Relaxed surfaces of Na7O4H (P4/nmm)

Miller indices refer to the conventional cell with roughly a = 3.9 Å, c = 20.8 Å. A slab's termination, or an adsorbate's site, needn't be the most stable one. Unless it was free, the lattice is the bulk crystal's, which may come from another functional.

A (001) slab (2 H, 14 Na and 8 O atoms), relaxed in RPBE:
24
Lattice="3.9221 0 0 0 3.9221 0 0 0 35.4471" pbc="T T F"
H 0 1.961 7.014
O 0 1.961 7.979
Na 0 0 9.109
Na 1.961 1.961 9.109
O 1.961 0 10.548
Na 0 0 11.985
Na 1.961 1.961 11.985
O 0 1.961 13.419
Na 0 0 14.854
Na 1.961 1.961 14.854
O 1.961 0 16.288
Na 0 0 17.724
Na 1.961 1.961 17.724
O 0 1.961 19.159
Na 0 0 20.593
Na 1.961 1.961 20.593
O 1.961 0 22.028
Na 0 0 23.462
Na 1.961 1.961 23.462
O 0 1.961 24.899
Na 0 0 26.338
Na 1.961 1.961 26.338
O 1.961 0 27.468
H 1.961 0 28.433

A (001) slab (4 H, 28 Na and 16 O atoms), relaxed in RPBE with the first 40 atoms held:
48
Lattice="3.9221 3.9221 0 -3.9221 3.9221 0 0 0 35.4471" pbc="T T F"
H 0 1.961 5.764
H 0 5.883 5.764
O 0 1.961 6.729
O 0 5.883 6.729
Na 0 0 7.859
Na -1.961 1.961 7.859
Na 1.961 1.961 7.859
Na 0 3.922 7.859
O -1.961 3.922 9.298
O 1.961 3.922 9.298
Na 0 0 10.735
Na -1.961 1.961 10.735
Na 1.961 1.961 10.735
Na 0 3.922 10.735
O 0 1.961 12.169
O 0 5.883 12.169
Na 0 0 13.604
Na -1.961 1.961 13.604
Na 1.961 1.961 13.604
Na 0 3.922 13.604
O -1.961 3.922 15.038
O 1.961 3.922 15.038
Na 0 0 16.474
Na -1.961 1.961 16.474
Na 1.961 1.961 16.474
Na 0 3.922 16.474
O 0 1.961 17.909
O 0 5.883 17.909
Na 0 0 19.343
Na -1.961 1.961 19.343
Na 1.961 1.961 19.343
Na 0 3.922 19.343
O -1.961 3.922 20.778
O 1.961 3.922 20.778
Na 0 0 22.212
Na -1.961 1.961 22.212
Na 1.961 1.961 22.212
Na 0 3.922 22.212
O 0 1.961 23.649
O 0 5.883 23.649
Na -1.961 1.961 25.094
Na -3.92 3.923 25.088
Na 0.002 3.921 25.088
Na -1.959 5.883 25.082
O -1.959 3.926 26.221
O 1.963 3.918 26.221
H -1.94 3.94 27.185
H 1.982 3.904 27.185
